Relaxed structures: P-31m InSiTe3(0001) on Imma MgB7(001)

3 cells of InSiTe3(0001) on 2 of MgB7(001), with [01-10] along [100]; the film is strained by −1.9% and −2.9% in the plane and +2.1% along its normal. The learned potential PET-MAD placed the film on the substrate, for up to three pairs of terminations. DFT then relaxed up to 6 Å on each side of the interface, with the rest of the substrate held and the rest of the film rigid, and the same atoms of each slab alone.

The interface (224 B, 24 In, 32 Mg, 24 Si and 72 Te atoms), relaxed in r2SCAN+rVV10:
376
Lattice="-11.909 0 0 -5.9545 -10.416 0 0 0 57.6" pbc="T T F"
Mg -13.64 -7.812 6.857
Mg -7.685 -7.812 6.857
B -14.888 -9.621 7.46
B -8.933 -9.621 7.46
B -14.891 -6.004 7.457
B -8.936 -6.004 7.457
B -14.052 -4.56 7.625
B -9.781 -4.576 7.627
B -8.098 -4.56 7.625
B -3.826 -4.576 7.627
B -8.096 -0.651 7.625
B -2.141 -0.651 7.625
B -9.777 -0.634 7.624
B -3.823 -0.634 7.624
Mg -11.844 -2.628 7.717
Mg -5.889 -2.628 7.717
B -11.89 -8.644 8.088
B -5.936 -8.644 8.088
B -11.891 -6.979 8.088
B -5.936 -6.979 8.088
B -16.405 -9.562 8.371
B -13.357 -9.596 8.391
B -10.451 -9.562 8.371
B -7.403 -9.596 8.391
B -10.453 -6.063 8.374
B -4.499 -6.063 8.374
B -13.36 -6.029 8.394
B -7.406 -6.029 8.394
B -8.942 -3.456 8.698
B -2.988 -3.456 8.698
B -8.939 -1.752 8.698
B -2.985 -1.752 8.698
B -14.892 -8.667 8.985
B -8.937 -8.667 8.985
B -14.892 -6.959 8.984
B -8.937 -6.959 8.984
B -13.377 -4.391 9.21
B -10.446 -4.408 9.21
B -7.423 -4.391 9.21
B -4.492 -4.408 9.21
B -10.446 -0.803 9.207
B -7.423 -0.818 9.21
B -4.492 -0.803 9.207
B -1.469 -0.818 9.21
B -11.911 -3.687 9.782
B -5.957 -3.687 9.782
B -11.911 -1.525 9.776
B -5.957 -1.525 9.776
B -15.817 -9.736 10.114
B -13.959 -9.739 10.118
B -9.862 -9.736 10.114
B -8.004 -9.739 10.118
B -13.96 -5.886 10.12
B -9.86 -5.891 10.115
B -8.005 -5.886 10.12
B -3.905 -5.891 10.115
Mg -11.856 -7.814 10.234
Mg -5.902 -7.814 10.234
B -8.933 -4.376 10.259
B -2.979 -4.376 10.259
B -8.932 -0.834 10.26
B -2.978 -0.834 10.26
Mg -10.41 -2.603 10.862
Mg -7.452 -2.603 10.87
Mg -4.455 -2.603 10.862
Mg -1.498 -2.603 10.87
B -11.909 -0.865 11.448
B -5.955 -0.865 11.448
B -12.85 -9.754 11.548
B -6.895 -9.754 11.548
B -12.849 -5.871 11.548
B -6.895 -5.871 11.548
B -11.908 -4.344 11.451
B -5.954 -4.344 11.451
B -16.924 -9.755 11.55
B -10.97 -9.755 11.55
B -10.969 -5.87 11.55
B -5.015 -5.87 11.55
Mg -14.886 -7.812 11.775
Mg -8.932 -7.812 11.775
B -8.932 -3.732 11.938
B -2.977 -3.732 11.938
B -8.932 -1.476 11.938
B -2.977 -1.476 11.938
B -13.38 -4.394 12.51
B -10.438 -4.394 12.51
B -7.426 -4.394 12.51
B -4.483 -4.394 12.51
B -10.438 -0.815 12.51
B -7.426 -0.815 12.51
B -4.483 -0.815 12.51
B -1.471 -0.815 12.51
B -11.909 -8.683 12.673
B -5.955 -8.683 12.673
B -11.909 -6.941 12.673
B -5.955 -6.941 12.673
B -11.909 -3.475 13.07
B -5.955 -3.475 13.07
B -11.909 -1.733 13.07
B -5.954 -1.733 13.07
B -16.392 -9.601 13.233
B -13.38 -9.601 13.233
B -10.438 -9.601 13.233
B -7.426 -9.601 13.233
B -13.38 -6.022 13.233
B -10.438 -6.022 13.233
B -7.426 -6.022 13.233
B -4.483 -6.022 13.233
B -14.886 -8.94 13.805
B -8.932 -8.94 13.805
B -14.886 -6.684 13.805
B -8.932 -6.684 13.805
Mg -8.932 -2.604 13.968
Mg -2.977 -2.604 13.968
B -12.836 -4.542 14.193
B -10.982 -4.542 14.193
B -6.881 -4.542 14.193
B -5.027 -4.542 14.193
B -10.982 -0.666 14.193
B -6.881 -0.666 14.193
B -5.027 -0.666 14.193
B -0.927 -0.666 14.193
B -11.909 -9.555 14.298
B -5.955 -9.555 14.298
B -11.909 -6.069 14.298
B -5.954 -6.069 14.298
Mg -13.398 -7.812 14.895
Mg -10.42 -7.812 14.895
Mg -7.443 -7.812 14.895
Mg -4.466 -7.812 14.895
B -14.886 -9.555 15.491
B -8.932 -9.555 15.491
B -14.886 -6.069 15.491
B -8.932 -6.069 15.491
B -13.959 -4.542 15.596
B -9.859 -4.542 15.596
B -8.005 -4.542 15.596
B -3.904 -4.542 15.596
B -9.859 -0.666 15.596
B -8.005 -0.666 15.596
B -3.904 -0.666 15.596
B -2.05 -0.666 15.596
Mg -11.909 -2.604 15.821
Mg -5.954 -2.604 15.821
B -11.909 -8.94 15.984
B -5.955 -8.94 15.984
B -11.909 -6.684 15.984
B -5.955 -6.684 15.984
B -16.357 -9.601 16.556
B -13.415 -9.601 16.556
B -10.403 -9.601 16.556
B -7.461 -9.601 16.556
B -13.415 -6.022 16.556
B -10.403 -6.022 16.556
B -7.461 -6.022 16.556
B -4.448 -6.022 16.556
B -8.932 -3.475 16.72
B -2.977 -3.475 16.72
B -8.932 -1.733 16.72
B -2.977 -1.733 16.72
B -14.886 -8.683 17.116
B -8.932 -8.683 17.116
B -14.886 -6.941 17.116
B -8.932 -6.941 17.116
B -13.415 -4.394 17.279
B -10.403 -4.394 17.279
B -7.461 -4.394 17.279
B -4.448 -4.394 17.279
B -10.403 -0.815 17.279
B -7.461 -0.815 17.279
B -4.448 -0.815 17.279
B -1.506 -0.815 17.279
B -11.909 -3.732 17.851
B -5.955 -3.732 17.851
B -11.909 -1.476 17.851
B -5.955 -1.476 17.851
Mg -11.734 -7.835 18.038
Mg -5.791 -7.775 18.037
B -15.822 -9.754 18.233
B -13.957 -9.76 18.236
B -8 -9.754 18.218
B -9.867 -9.75 18.249
B -13.954 -5.867 18.228
B -9.866 -5.865 18.244
B -8 -5.856 18.246
B -3.912 -5.87 18.244
B -8.934 -4.339 18.347
B -2.976 -4.344 18.338
B -8.944 -0.864 18.347
B -2.983 -0.856 18.337
Mg -10.423 -2.605 18.938
Mg -1.496 -2.599 18.934
Mg -7.428 -2.603 18.981
Mg -4.492 -2.601 18.99
B -11.918 -4.369 19.536
B -5.95 -4.368 19.532
B -11.915 -0.825 19.548
B -5.954 -0.83 19.521
B -16.94 -9.701 19.634
B -6.89 -9.701 19.613
Mg -14.688 -7.799 19.574
Mg -8.714 -7.78 19.581
B -12.855 -9.742 19.689
B -10.976 -9.734 19.715
B -12.835 -5.9 19.655
B -10.984 -5.913 19.68
B -6.894 -5.857 19.713
B -5.022 -5.878 19.698
B -8.935 -3.724 20.035
B -2.98 -3.746 20.016
B -8.951 -1.485 20.042
B -2.984 -1.44 20.011
B -13.417 -4.429 20.597
B -10.428 -4.446 20.595
B -7.432 -4.381 20.62
B -4.461 -4.419 20.584
B -7.459 -0.813 20.569
B -4.467 -0.787 20.624
B -10.431 -0.741 20.613
B -1.502 -0.732 20.576
B -5.978 -8.603 20.717
B -11.937 -8.691 20.843
B -11.907 -6.989 20.8
B -5.965 -6.906 20.834
B -11.925 -3.475 21.143
B -5.917 -3.464 21.071
B -5.936 -1.734 21.053
B -11.937 -1.677 21.18
B -16.396 -9.472 21.321
B -7.485 -9.478 21.283
B -13.403 -6.087 21.339
B -13.468 -9.592 21.405
B -10.427 -9.568 21.449
B -10.385 -6.088 21.422
B -4.446 -6.047 21.422
B -7.469 -6.015 21.458
B -14.918 -8.646 21.655
B -8.945 -8.631 21.653
B -14.888 -6.961 21.705
B -8.925 -6.95 21.71
Mg -2.474 -2.521 21.933
Mg -9.645 -2.681 22.031
B -6.845 -0.726 22.141
B -12.71 -4.645 22.182
B -5.035 -4.529 22.215
B -6.792 -4.44 22.241
B -11.062 -0.482 22.244
B -0.939 -0.485 22.22
B -6.008 -9.397 22.252
B -11.879 -6.074 22.309
B -10.994 -4.562 22.256
B -5.115 -0.685 22.258
B -11.983 -9.606 22.395
B -5.956 -6.01 22.43
Mg -9.516 -8.026 23.81
Te -7.501 -2.717 23.784
Mg -15.057 -8.05 23.925
Te -3.857 -3.693 23.989
Si -6.065 -9.09 24.175
Te -13.075 -6.017 24.217
Si -5.176 -1.444 24.197
Te -10.023 -0.279 24.344
Te -2.148 -0.203 24.311
Te -11.965 -9.202 24.626
Te -5.771 -6.682 24.64
Te -9.309 -5.432 25.172
Te -12.083 -2.669 25.796
Si -11.625 -5.12 26.115
Si -5.601 -1.905 26.699
In -9.34 -8.76 26.89
In -14.415 -8.529 26.85
In -3.276 -5.564 27.111
In -7.938 -5.639 27.645
In -10.041 -2.129 27.732
Si -5.764 -8.845 27.895
Te -7.609 -0.813 27.903
Te -5.666 -4.083 28.09
In -1.638 -2.138 28.188
Si -11.808 -5.571 28.407
Te -4.05 -0.835 28.465
Te -11.834 -8.016 28.606
Te -7.771 -7.888 29.278
Te -15.841 -7.673 29.277
Te -9.797 -4.383 29.437
Te -11.612 -0.548 29.473
Te -13.74 -4.508 29.621
Te -15.614 -10.084 32.668
Te -7.787 -10.085 32.67
Te -11.703 -9.999 32.674
Te -13.741 -6.613 32.67
Te -9.66 -6.612 32.668
Te -5.749 -6.527 32.674
Te -11.703 -3.056 32.674
Te -7.787 -3.141 32.67
Te -3.706 -3.14 32.668
Si -5.747 -8.896 33.452
Si -11.701 -5.424 33.452
Si -5.747 -1.952 33.452
In -13.687 -8.898 34.608
In -9.713 -8.899 34.605
In -7.732 -5.426 34.608
In -3.759 -5.427 34.605
In -9.713 -1.955 34.605
In -1.778 -1.954 34.608
Si -5.748 -8.899 35.761
Si -11.702 -5.427 35.761
Si -5.747 -1.955 35.761
Te -11.697 -7.794 36.542
Te -15.618 -7.706 36.544
Te -7.786 -7.707 36.544
Te -5.742 -4.322 36.542
Te -13.741 -4.235 36.544
Te -9.664 -4.234 36.544
Te -11.697 -0.85 36.542
Te -7.786 -0.763 36.544
Te -3.709 -0.762 36.544
Te -15.614 -10.084 40.028
Te -7.787 -10.085 40.029
Te -11.703 -9.999 40.033
Te -13.741 -6.613 40.029
Te -9.66 -6.612 40.028
Te -5.749 -6.527 40.033
Te -11.703 -3.056 40.033
Te -7.787 -3.141 40.029
Te -3.706 -3.14 40.028
Si -5.747 -8.896 40.811
Si -11.701 -5.424 40.811
Si -5.747 -1.952 40.811
In -13.687 -8.898 41.968
In -9.713 -8.899 41.965
In -7.732 -5.426 41.968
In -3.759 -5.427 41.965
In -9.713 -1.955 41.965
In -1.778 -1.954 41.968
Si -5.748 -8.899 43.121
Si -11.702 -5.427 43.121
Si -5.747 -1.955 43.121
Te -11.697 -7.794 43.901
Te -15.618 -7.706 43.903
Te -7.786 -7.707 43.904
Te -5.742 -4.322 43.901
Te -13.741 -4.235 43.904
Te -9.664 -4.234 43.903
Te -11.697 -0.85 43.901
Te -7.786 -0.763 43.904
Te -3.709 -0.762 43.903
Te -15.614 -10.084 47.388
Te -7.787 -10.085 47.389
Te -11.703 -9.999 47.393
Te -13.741 -6.613 47.389
Te -9.66 -6.612 47.388
Te -5.749 -6.527 47.393
Te -11.703 -3.056 47.393
Te -7.787 -3.141 47.389
Te -3.706 -3.14 47.388
Si -5.747 -8.895 48.172
Si -11.701 -5.423 48.172
Si -5.747 -1.951 48.172
In -13.685 -8.896 49.318
In -9.709 -8.898 49.314
In -7.731 -5.423 49.318
In -3.755 -5.426 49.314
In -9.709 -1.954 49.314
In -1.776 -1.952 49.318
Si -5.749 -8.9 50.469
Si -11.703 -5.428 50.469
Si -5.749 -1.956 50.469
Te -11.697 -7.798 51.245
Te -15.616 -7.708 51.247
Te -7.791 -7.708 51.248
Te -5.742 -4.326 51.245
Te -13.745 -4.236 51.248
Te -9.661 -4.236 51.247
Te -11.697 -0.854 51.245
Te -7.791 -0.764 51.248
Te -3.707 -0.764 51.247

The strained slab of P-31m InSiTe3(0001) alone (24 In, 24 Si and 72 Te atoms), relaxed in r2SCAN+rVV10:
120
Lattice="-11.909 0 0 -5.9545 -10.416 0 0 0 40.32" pbc="T T F"
Te -15.96 -9.952 7.237
Te -8.133 -9.956 7.238
Te -12.046 -9.865 7.239
Te -14.088 -6.484 7.238
Te -10.006 -6.481 7.238
Te -6.09 -6.392 7.239
Te -8.133 -3.012 7.238
Te -4.052 -3.009 7.237
Te -12.045 -2.92 7.24
Si -6.093 -8.762 8.012
Si -12.048 -5.29 8.013
Si -6.093 -1.818 8.013
In -14.034 -8.764 9.156
In -10.06 -8.763 9.155
In -8.079 -5.293 9.156
In -4.106 -5.291 9.155
In -10.06 -1.818 9.155
In -2.126 -1.821 9.156
Si -6.092 -8.764 10.323
Si -12.046 -5.293 10.323
Si -6.091 -1.819 10.324
Te -12.049 -7.667 11.084
Te -15.955 -7.569 11.085
Te -8.139 -7.574 11.085
Te -6.094 -4.193 11.084
Te -14.093 -4.102 11.085
Te -10.001 -4.097 11.084
Te -12.05 -0.722 11.084
Te -8.139 -0.628 11.086
Te -4.046 -0.625 11.086
Te -15.953 -9.935 14.483
Te -12.042 -9.851 14.488
Te -8.125 -9.937 14.484
Te -14.08 -6.465 14.484
Te -9.999 -6.463 14.483
Te -6.088 -6.379 14.488
Te -8.125 -2.993 14.484
Te -4.044 -2.991 14.483
Te -12.042 -2.907 14.488
Si -6.085 -8.747 15.266
Si -12.04 -5.275 15.266
Si -6.086 -1.803 15.266
In -10.052 -8.75 16.419
In -14.025 -8.749 16.422
In -8.071 -5.277 16.422
In -4.098 -5.278 16.419
In -10.052 -1.806 16.419
In -2.117 -1.805 16.422
Si -6.086 -8.751 17.575
Si -12.041 -5.279 17.575
Si -6.086 -1.807 17.575
Te -15.957 -7.558 18.358
Te -12.036 -7.646 18.356
Te -8.125 -7.558 18.359
Te -6.081 -4.173 18.356
Te -14.08 -4.086 18.359
Te -10.002 -4.086 18.358
Te -12.036 -0.702 18.356
Te -8.125 -0.614 18.359
Te -4.048 -0.614 18.358
Te -15.953 -9.935 21.842
Te -12.042 -9.851 21.848
Te -8.125 -9.937 21.844
Te -14.08 -6.465 21.844
Te -9.999 -6.463 21.842
Te -6.088 -6.379 21.848
Te -8.125 -2.993 21.844
Te -4.044 -2.991 21.842
Te -12.042 -2.907 21.848
Si -6.085 -8.747 22.626
Si -12.04 -5.275 22.626
Si -6.086 -1.803 22.626
In -10.052 -8.75 23.779
In -14.025 -8.749 23.782
In -8.071 -5.277 23.782
In -4.098 -5.278 23.779
In -10.052 -1.806 23.779
In -2.117 -1.805 23.782
Si -6.086 -8.751 24.935
Si -12.041 -5.279 24.935
Si -6.086 -1.807 24.935
Te -15.957 -7.558 25.718
Te -12.036 -7.646 25.716
Te -8.125 -7.558 25.718
Te -6.081 -4.173 25.716
Te -14.08 -4.086 25.718
Te -10.002 -4.086 25.718
Te -12.036 -0.702 25.716
Te -8.125 -0.614 25.718
Te -4.048 -0.614 25.718
Te -15.953 -9.935 29.202
Te -12.042 -9.851 29.207
Te -8.125 -9.937 29.203
Te -14.08 -6.465 29.203
Te -9.999 -6.463 29.202
Te -6.088 -6.379 29.207
Te -8.125 -2.993 29.203
Te -4.044 -2.991 29.202
Te -12.042 -2.907 29.207
Si -6.085 -8.746 29.986
Si -12.04 -5.274 29.986
Si -6.085 -1.803 29.986
In -14.024 -8.747 31.133
In -10.048 -8.75 31.129
In -8.069 -5.275 31.133
In -4.094 -5.278 31.129
In -10.048 -1.806 31.129
In -2.115 -1.803 31.133
Si -6.088 -8.752 32.283
Si -12.042 -5.28 32.283
Si -6.088 -1.808 32.283
Te -15.954 -7.56 33.061
Te -12.036 -7.649 33.06
Te -8.13 -7.559 33.062
Te -6.081 -4.177 33.06
Te -14.084 -4.087 33.062
Te -10 -4.088 33.061
Te -12.036 -0.705 33.06
Te -8.13 -0.615 33.062
Te -4.045 -0.616 33.061
